Relaxed structures: In0.5Ga0.5As0.5P0.5/In0.5Al0.5As on InP(001)

Each layer is strained to the substrate's lattice, and an alloy is one quasirandom cell.

Bulk In0.5Ga0.5As0.5P0.5, strained in its (001) plane (8 As, 8 Ga, 8 In and 8 P atoms), relaxed in r2SCAN+rVV10:
32
Lattice="8.3226 0 0 0 8.3226 0 0 0 11.2627" pbc="T T T"
In 8.289 0.083 0.61
Ga 8.23 4.072 0.632
Ga 4.204 0.043 0.666
Ga 4.244 4.119 0.692
As 2.062 4.144 1.905
As 2.176 0.012 2.029
P 6.252 4.037 2.023
As 6.152 0.119 2.145
Ga 6.214 2.173 3.516
In 2.071 6.196 3.518
In 6.25 6.156 3.473
In 2.115 2.125 3.558
P 8.199 2.101 4.837
P 4.29 2.211 4.949
P 8.307 6.229 4.955
As 4.176 6.12 5.073
In 8.23 0.039 6.339
In 4.245 0.086 6.39
Ga 4.208 4.071 6.438
In 8.285 4.125 6.385
P 2.179 4.034 7.717
As 2.06 0.119 7.827
P 6.149 4.145 7.834
P 6.255 0.011 7.943
Ga 6.208 6.207 9.13
Ga 6.259 2.115 9.156
Ga 2.059 2.168 9.178
In 2.118 6.159 9.152
P 8.308 2.202 10.427
As 4.172 2.094 10.529
As 8.207 6.125 10.537
As 4.281 6.232 10.645

A superlattice of the two layers (12 Al, 36 As, 12 Ga, 24 In and 12 P atoms), relaxed in r2SCAN:
96
Lattice="8.3226 0 0 0 8.3226 0 0 0 34.458" pbc="T T T"
Ga 4.205 0.003 0.638
In 8.286 0.003 0.64
Ga 8.237 4.141 0.626
Ga 4.235 4.155 0.671
As 2.064 4.176 1.904
P 6.247 4.07 2.008
As 2.19 8.311 2.027
As 6.136 0.1 2.144
In 2.112 2.128 3.526
Ga 6.212 2.182 3.49
In 2.081 6.199 3.546
In 6.238 6.159 3.496
P 8.198 2.102 4.818
P 4.286 2.212 4.931
P 8.305 6.23 4.962
As 4.177 6.12 5.1
In 8.23 0.045 6.336
In 4.245 0.096 6.393
Ga 4.208 4.061 6.439
In 8.284 4.12 6.383
P 2.179 4.032 7.718
As 2.058 0.122 7.829
P 6.148 4.139 7.835
P 6.257 0.012 7.944
Ga 6.206 6.205 9.135
Ga 6.26 2.112 9.159
Ga 2.06 2.169 9.18
In 2.12 6.158 9.156
P 8.308 2.207 10.424
As 4.175 2.088 10.531
As 8.207 6.114 10.543
As 4.281 6.236 10.658
In 8.296 0.086 11.853
Ga 8.228 4.061 11.911
Ga 4.206 0.049 11.952
Ga 4.248 4.11 11.954
As 2.074 4.126 13.175
As 2.158 0.027 13.295
P 6.241 4.023 13.306
As 6.182 0.131 13.405
In 6.26 6.167 14.718
Ga 6.22 2.159 14.818
In 2.065 6.196 14.755
In 2.112 2.124 14.855
P 8.205 2.186 16.173
P 8.311 6.14 16.214
P 4.29 2.108 16.269
As 4.175 6.229 16.299
Al 8.283 4.159 17.527
Al 4.212 0.049 17.557
In 8.271 0.008 17.56
Al 4.201 4.119 17.587
As 2.069 4.13 18.833
As 2.19 0.035 18.934
As 6.254 4.247 18.962
As 6.126 8.245 19.079
In 2.12 6.209 20.436
In 2.112 2.118 20.502
In 6.219 2.122 20.512
Al 6.21 6.207 20.459
As 8.223 6.241 21.857
As 0.006 2.077 22.026
As 4.27 6.128 21.974
As 4.162 2.187 22.122
Al 4.192 4.2 23.507
In 8.286 4.209 23.514
In 4.195 8.278 23.506
In 8.284 8.27 23.514
As 2.189 4.28 24.923
As 6.125 4.168 25.036
As 2.079 8.214 25.037
As 6.238 -0.001 25.149
In 2.116 2.118 26.434
Al 6.207 2.113 26.443
Al 2.114 6.211 26.427
Al 6.208 6.214 26.434
As 0 6.123 27.724
As 8.215 2.191 27.848
As 4.16 6.247 27.84
As 4.271 2.073 27.963
Al 4.187 4.2 29.24
In 8.293 8.278 29.24
Al 8.288 4.2 29.253
Al 4.186 8.281 29.277
As 2.088 4.183 30.533
As 6.223 4.289 30.643
As 2.171 8.305 30.668
As 6.145 8.197 30.758
In 6.203 2.114 32.129
In 2.122 2.13 32.151
In 2.113 6.193 32.222
Al 6.21 6.205 32.197
As 8.313 2.173 33.644
As 8.205 6.139 33.631
As 4.281 6.221 33.737
As 4.174 2.095 33.767
